Relaxed surfaces of Fe2CoB2 (P4/mbm)

Miller indices refer to the conventional cell with roughly a = 5.5 Å, c = 2.9 Å. A slab's termination, or an adsorbate's site, needn't be the most stable one. Unless it was free, the lattice is the bulk crystal's, which may come from another functional.

A (201) slab with H added as an adsorbate (16 B, 8 Co, 16 Fe and 1 H atoms, net moment 41.8 μB), relaxed in RPBE with the first 20 atoms held:
41
Lattice="5.4998 0 0 0 8.025 0 0 0 21.0927" pbc="T T F"
B 3.45 3.559 5.918
B 4.8 7.572 5.918
Fe 3.81 1.442 6.075
Fe 4.44 5.454 6.075
Co 5.476 3.224 6.392
Co 2.774 7.237 6.392
B 2.044 2.688 6.471
B 0.706 6.7 6.471
Fe 0.84 0.853 6.629
Fe 1.91 4.865 6.629
B 4.855 1.74 7.868
B 3.395 5.753 7.868
Fe 3.652 3.55 8.067
Fe 4.598 7.563 8.067
Co 2.748 1.199 8.191
Co 0.002 5.212 8.191
Fe 1.004 2.965 8.608
Fe 1.746 6.978 8.608
B 0.651 0.842 8.774
B 2.099 4.855 8.774
B 4.841 3.899 9.834
B 3.396 7.913 9.811
Fe 4.491 1.775 9.983
Fe 3.76 5.79 9.986
Co 2.756 3.55 10.432
Co 5.494 7.566 10.407
Fe 1.843 1.195 10.514
Fe 0.897 5.2 10.525
B 0.651 3.002 10.709
B 2.104 7.012 10.716
Fe 3.583 7.896 11.947
B 3.419 2.051 12.039
Fe 4.685 3.883 12.007
B 4.799 6.069 12.102
Co 0.014 1.513 12.229
Co 2.739 5.521 12.193
Fe 1.667 3.293 12.547
Fe 1.066 7.308 12.502
B 2.05 1.166 12.652
B 0.726 5.233 12.663
H 0.071 2.872 13.253

A (201) slab with H added as an adsorbate (16 B, 8 Co, 16 Fe and 1 H atoms, net moment 42.2 μB), relaxed in RPBE with the first 20 atoms held:
41
Lattice="5.4998 0 0 0 8.025 0 0 0 21.0927" pbc="T T F"
B 3.45 3.559 5.918
B 4.8 7.572 5.918
Fe 3.81 1.442 6.075
Fe 4.44 5.454 6.075
Co 5.476 3.224 6.392
Co 2.774 7.237 6.392
B 2.044 2.688 6.471
B 0.706 6.7 6.471
Fe 0.84 0.853 6.629
Fe 1.91 4.865 6.629
B 4.855 1.74 7.868
B 3.395 5.753 7.868
Fe 3.652 3.55 8.067
Fe 4.598 7.563 8.067
Co 2.748 1.199 8.191
Co 0.002 5.212 8.191
Fe 1.004 2.965 8.608
Fe 1.746 6.978 8.608
B 0.651 0.842 8.774
B 2.099 4.855 8.774
B 4.852 3.892 9.814
B 3.396 7.903 9.837
Fe 4.489 1.766 9.986
Fe 3.752 5.782 9.989
Co 2.746 3.537 10.394
Co 5.495 7.544 10.376
Fe 1.853 1.176 10.532
Fe 0.897 5.203 10.525
B 0.64 2.992 10.727
B 2.109 7.017 10.76
Fe 4.647 3.87 11.953
Fe 3.627 7.884 12.023
B 3.437 2.057 12.085
B 4.774 5.997 12.113
Co 0.022 1.529 12.238
Co 2.706 5.529 12.2
Fe 1.689 3.292 12.515
Fe 0.996 7.298 12.535
B 2.039 1.167 12.658
B 0.698 5.169 12.674
H 5.028 0.215 13.141

A (201) slab with OH added as an adsorbate (16 B, 8 Co, 16 Fe, 1 H and 1 O atoms, net moment 42.4 μB), relaxed in RPBE with the first 20 atoms held:
42
Lattice="5.4998 0 0 0 8.025 0 0 0 21.0927" pbc="T T F"
B 3.45 3.559 5.918
B 4.8 7.572 5.918
Fe 3.81 1.442 6.075
Fe 4.44 5.454 6.075
Co 5.476 3.224 6.392
Co 2.774 7.237 6.392
B 2.044 2.688 6.471
B 0.706 6.7 6.471
Fe 0.84 0.853 6.629
Fe 1.91 4.865 6.629
B 4.855 1.74 7.868
B 3.395 5.753 7.868
Fe 3.652 3.55 8.067
Fe 4.598 7.563 8.067
Co 2.748 1.199 8.191
Co 0.002 5.212 8.191
Fe 1.004 2.965 8.608
Fe 1.746 6.978 8.608
B 0.651 0.842 8.774
B 2.099 4.855 8.774
B 4.853 3.893 9.802
B 3.401 7.91 9.847
Fe 4.499 1.763 9.993
Fe 3.75 5.793 9.976
Co 2.755 3.547 10.39
Co 5.495 7.543 10.43
Fe 1.842 1.185 10.537
Fe 0.904 5.2 10.511
B 0.64 2.994 10.723
B 2.099 7.021 10.752
Fe 4.654 3.88 11.94
B 3.411 2.143 12.015
B 4.802 5.994 11.954
Fe 3.538 7.938 12.045
Co 2.713 5.538 12.187
Co 0.014 1.529 12.259
Fe 1.661 3.333 12.505
Fe 1.061 7.332 12.605
B 2.06 1.264 12.654
B 0.686 5.195 12.656
O 4.908 0.142 13.608
H 4.73 0.588 14.453

A (201) slab with OH added as an adsorbate (16 B, 8 Co, 16 Fe, 1 H and 1 O atoms, net moment 42.1 μB), relaxed in RPBE with the first 20 atoms held:
42
Lattice="5.4998 0 0 0 8.025 0 0 0 21.0927" pbc="T T F"
B 3.45 3.559 5.918
B 4.8 7.572 5.918
Fe 3.81 1.442 6.075
Fe 4.44 5.454 6.075
Co 5.476 3.224 6.392
Co 2.774 7.237 6.392
B 2.044 2.688 6.471
B 0.706 6.7 6.471
Fe 0.84 0.853 6.629
Fe 1.91 4.865 6.629
B 4.855 1.74 7.868
B 3.395 5.753 7.868
Fe 3.652 3.55 8.067
Fe 4.598 7.563 8.067
Co 2.748 1.199 8.191
Co 0.002 5.212 8.191
Fe 1.004 2.965 8.608
Fe 1.746 6.978 8.608
B 0.651 0.842 8.774
B 2.099 4.855 8.774
B 4.858 3.895 9.805
B 3.379 7.915 9.807
Fe 4.516 1.761 10.01
Fe 3.754 5.793 9.977
Co 2.763 3.545 10.385
Co 0.002 7.536 10.435
Fe 1.813 1.206 10.528
Fe 0.905 5.199 10.525
B 0.645 2.997 10.732
B 2.079 7.012 10.737
Fe 4.664 3.876 11.946
Fe 3.531 7.9 11.893
B 3.475 2.091 12.046
B 4.801 6.022 12.032
Co 2.728 5.536 12.196
Co 0.041 1.503 12.334
Fe 1.703 3.301 12.497
B 2.129 1.217 12.617
Fe 1.057 7.315 12.625
B 0.704 5.173 12.655
O 5.448 0.282 13.936
H 4.583 7.899 14.14

A (201) slab with OH added as an adsorbate (16 B, 8 Co, 16 Fe, 1 H and 1 O atoms, net moment 42.2 μB), relaxed in RPBE with the first 20 atoms held:
42
Lattice="5.4998 0 0 0 8.025 0 0 0 21.0927" pbc="T T F"
B 3.45 3.559 5.918
B 4.8 7.572 5.918
Fe 3.81 1.442 6.075
Fe 4.44 5.454 6.075
Co 5.476 3.224 6.392
Co 2.774 7.237 6.392
B 2.044 2.688 6.471
B 0.706 6.7 6.471
Fe 0.84 0.853 6.629
Fe 1.91 4.865 6.629
B 4.855 1.74 7.868
B 3.395 5.753 7.868
Fe 3.652 3.55 8.067
Fe 4.598 7.563 8.067
Co 2.748 1.199 8.191
Co 0.002 5.212 8.191
Fe 1.004 2.965 8.608
Fe 1.746 6.978 8.608
B 0.651 0.842 8.774
B 2.099 4.855 8.774
B 4.864 3.897 9.797
B 3.401 7.917 9.813
Fe 4.502 1.775 9.976
Fe 3.763 5.792 9.975
Co 2.736 3.539 10.381
Co 5.493 7.543 10.394
Fe 1.847 1.191 10.524
Fe 0.899 5.198 10.597
B 0.659 3.018 10.74
B 2.109 7.018 10.716
Fe 4.595 3.877 11.902
Fe 3.603 7.917 11.958
B 3.451 2.046 12.116
B 4.816 6.071 12.088
Co 0.03 1.534 12.189
Co 2.743 5.559 12.171
Fe 1.083 7.343 12.483
Fe 1.752 3.283 12.578
B 2.051 1.16 12.68
B 0.692 5.29 12.933
O 0.81 4.602 14.208
H 5.456 4.268 14.544

A (201) slab (16 B, 8 Co and 16 Fe atoms, net moment 42.1 μB), relaxed in RPBE with the first 20 atoms held:
40
Lattice="5.4998 0 0 0 8.025 0 0 0 21.0927" pbc="T T F"
B 3.45 3.559 5.918
B 4.8 7.572 5.918
Fe 3.81 1.442 6.075
Fe 4.44 5.454 6.075
Co 5.476 3.224 6.392
Co 2.774 7.237 6.392
B 2.044 2.688 6.471
B 0.706 6.7 6.471
Fe 0.84 0.853 6.629
Fe 1.91 4.865 6.629
B 4.855 1.74 7.868
B 3.395 5.753 7.868
Fe 3.652 3.55 8.067
Fe 4.598 7.563 8.067
Co 2.748 1.199 8.191
Co 0.002 5.212 8.191
Fe 1.004 2.965 8.608
Fe 1.746 6.978 8.608
B 0.651 0.842 8.774
B 2.099 4.855 8.774
B 4.848 3.9 9.819
B 3.401 7.914 9.818
Fe 4.493 1.779 9.986
Fe 3.756 5.791 9.987
Co 2.75 3.546 10.403
Co 5.497 7.558 10.402
Fe 1.849 1.194 10.526
Fe 0.901 5.206 10.526
B 0.645 3.005 10.724
B 2.103 7.017 10.724
Fe 4.661 3.888 11.965
Fe 3.589 7.902 11.963
B 3.455 2.056 12.122
B 4.794 6.067 12.118
Co 0.024 1.518 12.201
Co 2.725 5.53 12.202
Fe 1.687 3.301 12.52
Fe 1.061 7.313 12.517
B 2.05 1.184 12.676
B 0.698 5.197 12.677

A (201) slab (20 B, 10 Co and 20 Fe atoms, net moment 52.7 μB), relaxed in RPBE:
50
Lattice="5.4998 0 0 0 8.025 0 0 0 23.0953" pbc="T T F"
B 3.448 3.605 7.16
B 4.802 7.617 7.16
Fe 3.787 1.479 7.351
Fe 4.463 5.492 7.351
Co 5.481 3.255 7.611
Co 2.769 7.267 7.611
B 2.044 2.727 7.701
B 0.706 6.739 7.701
Fe 0.866 0.889 7.869
Fe 1.884 4.902 7.869
B 4.858 1.754 9.105
B 3.392 5.767 9.105
Fe 3.691 3.592 9.282
Fe 4.559 7.604 9.282
Co 2.737 1.276 9.521
Co 0.013 5.289 9.521
Fe 0.961 3 9.843
Fe 1.789 7.012 9.843
B 0.659 0.85 10.01
B 2.091 4.862 10.01
B 4.854 3.88 11.085
B 3.396 7.893 11.085
Fe 4.561 1.728 11.23
Fe 3.689 5.74 11.23
Co 2.75 3.435 11.548
Co 0 7.448 11.548
Fe 1.811 1.13 11.866
Fe 0.939 5.143 11.866
B 0.646 2.99 12.011
B 2.104 7.003 12.011
B 3.409 2.008 13.085
B 4.841 6.021 13.085
Fe 4.539 3.871 13.252
Fe 3.711 7.883 13.252
Co 5.487 1.582 13.574
Co 2.762 5.594 13.574
Fe 1.809 3.279 13.814
Fe 0.941 7.291 13.814
B 2.108 1.104 13.99
B 0.642 5.116 13.99
Fe 3.616 1.969 15.227
Fe 4.633 5.981 15.227
B 4.794 0.131 15.394
B 3.456 4.144 15.394
Co 0.019 3.616 15.484
Co 2.731 7.628 15.484
Fe 1.037 1.379 15.745
Fe 1.713 5.391 15.745
B 2.052 3.266 15.936
B 0.698 7.278 15.936

A (201) slab with H added as an adsorbate (40 B, 20 Co, 40 Fe and 1 H atoms, net moment 105 μB), relaxed in RPBE with the first 52 atoms held:
101
Lattice="5.4998 8.025 0 -5.4998 8.025 0 0 0 23.0953" pbc="T T F"
B -2.052 3.605 5.91
B -0.698 7.617 5.91
B 4.802 7.617 5.91
B -2.052 11.63 5.91
Fe -1.037 5.492 6.101
Fe -1.713 9.504 6.101
Fe 3.787 9.504 6.101
Fe -1.037 13.517 6.101
Co -0.019 3.255 6.361
Co -2.731 7.267 6.361
Co 2.769 7.267 6.361
Co -0.019 11.28 6.361
B 0.706 6.739 6.451
B -3.456 10.752 6.451
B 2.044 10.752 6.451
B 0.706 14.764 6.451
Fe 1.884 4.902 6.619
Fe -4.633 8.914 6.619
Fe 0.866 8.914 6.619
Fe 1.884 12.927 6.619
B -0.642 1.754 7.855
B -2.108 5.767 7.855
B 3.392 5.767 7.855
B -0.642 9.779 7.855
Fe -1.809 3.592 8.032
Fe -0.941 7.604 8.032
Fe 4.559 7.604 8.032
Fe -1.809 11.617 8.032
Co 0.013 5.289 8.271
Co -2.762 9.301 8.271
Co 2.737 9.301 8.271
Co 0.013 13.314 8.271
Fe 0.961 3 8.593
Fe -3.711 7.012 8.593
Fe 1.789 7.012 8.593
Fe 0.961 11.025 8.593
B 2.091 4.862 8.76
B -4.841 8.875 8.76
B 0.659 8.875 8.76
B 2.091 12.887 8.76
B -0.646 3.88 9.835
B -2.104 7.893 9.835
B 3.396 7.893 9.835
B -0.646 11.905 9.835
Fe -0.939 1.728 9.98
Fe -1.811 5.74 9.98
Fe 3.689 5.74 9.98
Fe -0.939 9.753 9.98
Co 0 7.448 10.298
Co -2.75 11.46 10.298
Co 2.75 11.46 10.298
Co 0 15.473 10.298
Fe 0.934 5.142 10.625
Fe -3.687 9.156 10.616
Fe 1.811 9.152 10.611
Fe 0.933 13.165 10.613
B 0.646 2.989 10.76
B -3.397 7.003 10.759
B 2.103 6.999 10.764
B 0.645 11.014 10.761
B -0.665 6.014 11.846
B -2.095 10.033 11.832
B 3.405 10.026 11.831
B -0.651 14.045 11.839
Fe -0.96 3.863 12.005
Fe -1.794 7.876 12.009
Fe 3.713 7.877 11.997
Fe -0.957 11.894 12.001
Co -0.009 1.574 12.313
Co -2.74 5.567 12.281
Co 2.766 5.591 12.323
Co -0.014 9.6 12.318
Fe 1.808 3.28 12.559
Fe -4.546 7.286 12.564
Fe 0.93 7.282 12.571
Fe 1.808 11.3 12.567
B 2.108 9.121 12.735
B 0.631 5.12 12.758
B -3.385 9.129 12.755
B 0.648 13.144 12.759
Fe -0.909 5.984 14.007
Fe -1.871 10.013 13.97
Fe 3.62 9.974 13.97
Fe -0.863 14.008 13.983
B -2.034 4.084 14.115
B -0.69 8.176 14.1
B -2.044 12.178 14.146
Co 0.023 3.62 14.23
Co 2.732 7.623 14.23
B 4.79 8.154 14.16
Co 0.029 11.653 14.237
Co -2.774 7.673 14.291
Fe 1.71 5.397 14.496
Fe -4.481 9.419 14.494
Fe 1.043 9.399 14.485
Fe 1.777 13.415 14.5
B 2.055 3.271 14.686
B -4.801 7.277 14.674
B 0.703 7.285 14.684
B 2.048 11.275 14.685
H -2.292 6.32 15.152

A (201) slab with H added as an adsorbate (40 B, 20 Co, 40 Fe and 1 H atoms, net moment 105.5 μB), relaxed in RPBE with the first 52 atoms held:
101
Lattice="5.4998 8.025 0 -5.4998 8.025 0 0 0 23.0953" pbc="T T F"
B -2.052 3.605 5.91
B -0.698 7.617 5.91
B 4.802 7.617 5.91
B -2.052 11.63 5.91
Fe -1.037 5.492 6.101
Fe -1.713 9.504 6.101
Fe 3.787 9.504 6.101
Fe -1.037 13.517 6.101
Co -0.019 3.255 6.361
Co -2.731 7.267 6.361
Co 2.769 7.267 6.361
Co -0.019 11.28 6.361
B 0.706 6.739 6.451
B -3.456 10.752 6.451
B 2.044 10.752 6.451
B 0.706 14.764 6.451
Fe 1.884 4.902 6.619
Fe -4.633 8.914 6.619
Fe 0.866 8.914 6.619
Fe 1.884 12.927 6.619
B -0.642 1.754 7.855
B -2.108 5.767 7.855
B 3.392 5.767 7.855
B -0.642 9.779 7.855
Fe -1.809 3.592 8.032
Fe -0.941 7.604 8.032
Fe 4.559 7.604 8.032
Fe -1.809 11.617 8.032
Co 0.013 5.289 8.271
Co -2.762 9.301 8.271
Co 2.737 9.301 8.271
Co 0.013 13.314 8.271
Fe 0.961 3 8.593
Fe -3.711 7.012 8.593
Fe 1.789 7.012 8.593
Fe 0.961 11.025 8.593
B 2.091 4.862 8.76
B -4.841 8.875 8.76
B 0.659 8.875 8.76
B 2.091 12.887 8.76
B -0.646 3.88 9.835
B -2.104 7.893 9.835
B 3.396 7.893 9.835
B -0.646 11.905 9.835
Fe -0.939 1.728 9.98
Fe -1.811 5.74 9.98
Fe 3.689 5.74 9.98
Fe -0.939 9.753 9.98
Co 0 7.448 10.298
Co -2.75 11.46 10.298
Co 2.75 11.46 10.298
Co 0 15.473 10.298
Fe 0.941 5.142 10.618
Fe -3.695 9.157 10.618
Fe 1.815 9.156 10.611
Fe 0.939 13.169 10.614
B 0.65 2.993 10.774
B -3.396 7.004 10.758
B 2.105 7.002 10.76
B 0.646 11.015 10.759
B -0.658 6.028 11.831
B -2.102 10.034 11.823
B 3.41 10.035 11.833
B -0.658 14.048 11.832
Fe -0.966 3.878 11.991
Fe -1.8 7.886 11.994
Fe 3.708 7.882 12.001
Fe -0.955 11.897 12.001
Co -0.009 1.583 12.336
Co -2.738 5.597 12.317
Co 2.767 5.582 12.319
Co -0.011 9.595 12.297
Fe 1.819 3.274 12.605
Fe -4.559 7.292 12.563
Fe 0.951 7.293 12.563
Fe 1.8 11.307 12.561
B 0.638 5.122 12.741
B 2.108 9.135 12.739
B 0.643 13.147 12.742
B -3.396 9.144 12.762
Fe -1.812 9.979 13.939
Fe -0.882 6.004 13.97
Fe 3.61 10.007 13.973
Fe -0.87 14.019 13.972
B -2.058 4.157 14.14
B -0.699 8.156 14.141
B 4.802 8.167 14.125
B -2.065 12.176 14.119
Co -0.01 3.646 14.204
Co -2.778 7.644 14.231
Co 2.734 7.643 14.236
Co 0.016 11.665 14.241
Fe 1.697 5.428 14.491
Fe -4.501 9.421 14.55
Fe 1.029 9.416 14.485
Fe 1.717 13.425 14.486
B -4.802 7.273 14.683
B 0.7 7.291 14.689
B 2.042 11.298 14.69
B 2.054 3.301 14.768
H -3.574 10.525 15.751

A (201) slab with H added as an adsorbate (40 B, 20 Co, 40 Fe and 1 H atoms, net moment 104.8 μB), relaxed in RPBE with the first 52 atoms held:
101
Lattice="5.4998 8.025 0 -5.4998 8.025 0 0 0 23.0953" pbc="T T F"
B -2.052 3.605 5.91
B -0.698 7.617 5.91
B 4.802 7.617 5.91
B -2.052 11.63 5.91
Fe -1.037 5.492 6.101
Fe -1.713 9.504 6.101
Fe 3.787 9.504 6.101
Fe -1.037 13.517 6.101
Co -0.019 3.255 6.361
Co -2.731 7.267 6.361
Co 2.769 7.267 6.361
Co -0.019 11.28 6.361
B 0.706 6.739 6.451
B -3.456 10.752 6.451
B 2.044 10.752 6.451
B 0.706 14.764 6.451
Fe 1.884 4.902 6.619
Fe -4.633 8.914 6.619
Fe 0.866 8.914 6.619
Fe 1.884 12.927 6.619
B -0.642 1.754 7.855
B -2.108 5.767 7.855
B 3.392 5.767 7.855
B -0.642 9.779 7.855
Fe -1.809 3.592 8.032
Fe -0.941 7.604 8.032
Fe 4.559 7.604 8.032
Fe -1.809 11.617 8.032
Co 0.013 5.289 8.271
Co -2.762 9.301 8.271
Co 2.737 9.301 8.271
Co 0.013 13.314 8.271
Fe 0.961 3 8.593
Fe -3.711 7.012 8.593
Fe 1.789 7.012 8.593
Fe 0.961 11.025 8.593
B 2.091 4.862 8.76
B -4.841 8.875 8.76
B 0.659 8.875 8.76
B 2.091 12.887 8.76
B -0.646 3.88 9.835
B -2.104 7.893 9.835
B 3.396 7.893 9.835
B -0.646 11.905 9.835
Fe -0.939 1.728 9.98
Fe -1.811 5.74 9.98
Fe 3.689 5.74 9.98
Fe -0.939 9.753 9.98
Co 0 7.448 10.298
Co -2.75 11.46 10.298
Co 2.75 11.46 10.298
Co 0 15.473 10.298
Fe 0.94 5.144 10.612
Fe -3.693 9.156 10.617
Fe 1.809 9.156 10.612
Fe 0.947 13.17 10.621
B 0.643 2.99 10.761
B -3.391 7.001 10.766
B 2.106 7.002 10.761
B 0.644 11.017 10.758
B -0.661 6.023 11.849
B -2.094 10.037 11.832
B 3.405 10.036 11.828
B -0.661 14.048 11.832
Fe -0.961 3.874 12.003
Fe -1.786 7.887 12.004
Fe 3.71 7.889 11.997
Fe -0.96 11.899 11.998
Co -0.016 1.594 12.336
Co -2.725 5.606 12.348
Co 2.76 5.597 12.337
Co -0.014 9.607 12.317
Fe 1.804 3.284 12.558
Fe -4.561 7.297 12.562
Fe 0.941 7.288 12.563
Fe 1.802 11.311 12.558
B 0.653 5.118 12.727
B -3.39 9.131 12.739
B 2.105 9.134 12.736
B 0.638 13.149 12.74
Fe -0.835 5.986 14.015
Fe -1.883 10.004 13.966
Fe 3.608 9.999 13.968
Fe -0.873 14.018 13.975
B -2.069 4.147 14.074
B -0.705 8.175 14.129
B 4.796 8.166 14.133
B -2.06 12.186 14.12
Co -2.765 7.627 14.23
Co 2.735 7.642 14.228
Co 0.011 11.655 14.232
Co 0.013 3.619 14.273
Fe 1.69 5.399 14.524
Fe -4.46 9.4 14.49
Fe 1.036 9.43 14.485
Fe 1.7 13.425 14.496
B 2.054 3.262 14.669
B -4.804 7.287 14.687
B 0.721 7.337 14.674
B 2.048 11.304 14.684
H 0.096 5.005 15.26

A (201) slab (40 B, 20 Co and 40 Fe atoms, net moment 105.1 μB), relaxed in RPBE with the first 52 atoms held:
100
Lattice="5.4998 8.025 0 -5.4998 8.025 0 0 0 23.0953" pbc="T T F"
B -2.052 3.605 5.91
B -0.698 7.617 5.91
B 4.802 7.617 5.91
B -2.052 11.63 5.91
Fe -1.037 5.492 6.101
Fe -1.713 9.504 6.101
Fe 3.787 9.504 6.101
Fe -1.037 13.517 6.101
Co -0.019 3.255 6.361
Co -2.731 7.267 6.361
Co 2.769 7.267 6.361
Co -0.019 11.28 6.361
B 0.706 6.739 6.451
B -3.456 10.752 6.451
B 2.044 10.752 6.451
B 0.706 14.764 6.451
Fe 1.884 4.902 6.619
Fe -4.633 8.914 6.619
Fe 0.866 8.914 6.619
Fe 1.884 12.927 6.619
B -0.642 1.754 7.855
B -2.108 5.767 7.855
B 3.392 5.767 7.855
B -0.642 9.779 7.855
Fe -1.809 3.592 8.032
Fe -0.941 7.604 8.032
Fe 4.559 7.604 8.032
Fe -1.809 11.617 8.032
Co 0.013 5.289 8.271
Co -2.762 9.301 8.271
Co 2.737 9.301 8.271
Co 0.013 13.314 8.271
Fe 0.961 3 8.593
Fe -3.711 7.012 8.593
Fe 1.789 7.012 8.593
Fe 0.961 11.025 8.593
B 2.091 4.862 8.76
B -4.841 8.875 8.76
B 0.659 8.875 8.76
B 2.091 12.887 8.76
B -0.646 3.88 9.835
B -2.104 7.893 9.835
B 3.396 7.893 9.835
B -0.646 11.905 9.835
Fe -0.939 1.728 9.98
Fe -1.811 5.74 9.98
Fe 3.689 5.74 9.98
Fe -0.939 9.753 9.98
Co 0 7.448 10.298
Co -2.75 11.46 10.298
Co 2.75 11.46 10.298
Co 0 15.473 10.298
Fe 0.94 5.143 10.616
Fe -3.691 9.157 10.615
Fe 1.811 9.156 10.616
Fe 0.939 13.168 10.615
B 0.645 2.991 10.762
B -3.395 7.003 10.761
B 2.105 7.003 10.762
B 0.645 11.015 10.761
B -0.657 6.023 11.835
B -2.092 10.033 11.832
B 3.409 10.035 11.835
B -0.657 14.047 11.834
Fe -0.96 3.873 12
Fe -1.791 7.884 11.999
Fe 3.711 7.885 12.001
Fe -0.96 11.896 12.001
Co -0.012 1.584 12.325
Co -2.737 5.594 12.323
Co 2.765 5.593 12.322
Co -0.013 9.607 12.323
Fe 1.812 3.278 12.564
Fe -4.558 7.293 12.564
Fe 0.944 7.291 12.563
Fe 1.807 11.304 12.563
B 0.642 5.118 12.742
B -3.39 9.129 12.742
B 2.108 9.131 12.742
B 0.643 13.143 12.741
Fe -0.868 5.984 13.977
Fe -1.882 9.996 13.974
Fe 3.617 9.997 13.976
Fe -0.867 14.006 13.977
B -2.042 4.147 14.145
B 4.796 8.159 14.143
B -2.046 12.169 14.136
Co 0.022 3.618 14.233
Co -2.767 7.632 14.233
Co 2.733 7.63 14.233
B -0.706 8.16 14.151
Co 0.019 11.642 14.232
Fe 1.714 5.394 14.49
Fe -4.461 9.406 14.493
Fe 1.038 9.406 14.495
Fe 1.714 13.419 14.494
B 2.053 3.268 14.687
B -4.802 7.28 14.686
B 0.699 7.281 14.687
B 2.054 11.294 14.687

A (201) slab with S added as an adsorbate (40 B, 20 Co, 40 Fe and 1 S atoms, net moment 104.5 μB), relaxed in RPBE with the first 52 atoms held:
101
Lattice="5.4998 8.025 0 -5.4998 8.025 0 0 0 23.0953" pbc="T T F"
B -2.052 3.605 5.91
B -0.698 7.617 5.91
B 4.802 7.617 5.91
B -2.052 11.63 5.91
Fe -1.037 5.492 6.101
Fe -1.713 9.504 6.101
Fe 3.787 9.504 6.101
Fe -1.037 13.517 6.101
Co -0.019 3.255 6.361
Co -2.731 7.267 6.361
Co 2.769 7.267 6.361
Co -0.019 11.28 6.361
B 0.706 6.739 6.451
B -3.456 10.752 6.451
B 2.044 10.752 6.451
B 0.706 14.764 6.451
Fe 1.884 4.902 6.619
Fe -4.633 8.914 6.619
Fe 0.866 8.914 6.619
Fe 1.884 12.927 6.619
B -0.642 1.754 7.855
B -2.108 5.767 7.855
B 3.392 5.767 7.855
B -0.642 9.779 7.855
Fe -1.809 3.592 8.032
Fe -0.941 7.604 8.032
Fe 4.559 7.604 8.032
Fe -1.809 11.617 8.032
Co 0.013 5.289 8.271
Co -2.762 9.301 8.271
Co 2.737 9.301 8.271
Co 0.013 13.314 8.271
Fe 0.961 3 8.593
Fe -3.711 7.012 8.593
Fe 1.789 7.012 8.593
Fe 0.961 11.025 8.593
B 2.091 4.862 8.76
B -4.841 8.875 8.76
B 0.659 8.875 8.76
B 2.091 12.887 8.76
B -0.646 3.88 9.835
B -2.104 7.893 9.835
B 3.396 7.893 9.835
B -0.646 11.905 9.835
Fe -0.939 1.728 9.98
Fe -1.811 5.74 9.98
Fe 3.689 5.74 9.98
Fe -0.939 9.753 9.98
Co 0 7.448 10.298
Co -2.75 11.46 10.298
Co 2.75 11.46 10.298
Co 0 15.473 10.298
Fe 0.945 5.146 10.617
Fe -3.69 9.155 10.61
Fe 1.806 9.159 10.616
Fe 0.932 13.166 10.607
B 0.646 2.993 10.76
B -3.398 7 10.753
B 2.101 7.008 10.778
B 0.643 11.012 10.76
B -0.653 6.02 11.83
B -2.097 10.039 11.828
B 3.404 10.035 11.832
B -0.661 14.048 11.826
Fe -0.948 3.87 11.995
Fe -1.802 7.884 11.999
Fe 3.714 7.892 11.987
Fe -0.958 11.894 11.997
Co -0.016 1.581 12.32
Co -2.743 5.577 12.287
Co 2.777 5.602 12.329
Co -0.011 9.588 12.338
Fe 1.8 3.293 12.569
Fe -4.554 7.293 12.554
Fe 0.934 7.277 12.614
Fe 1.801 11.301 12.556
B -3.401 9.139 12.73
B 0.644 13.145 12.732
B 0.647 5.132 12.764
B 2.116 9.113 12.756
Fe -0.929 5.961 13.948
Fe -1.906 10.012 13.959
Fe 3.622 10.022 13.974
Fe -0.852 14.006 13.964
B -2.062 4.158 14.128
B -0.727 8.174 14.083
B 4.812 8.165 14.091
B -2.055 12.167 14.11
Co 0.002 3.614 14.243
Co -2.781 7.647 14.23
Co 2.778 7.662 14.249
Co 0.012 11.652 14.229
Fe 1.725 5.328 14.516
Fe -4.462 9.41 14.486
Fe 1.027 9.455 14.511
Fe 1.718 13.432 14.478
B 2.045 3.265 14.699
B -4.794 7.288 14.68
B 2.042 11.32 14.69
B 0.572 7.308 14.793
S 1.756 6.925 16.14
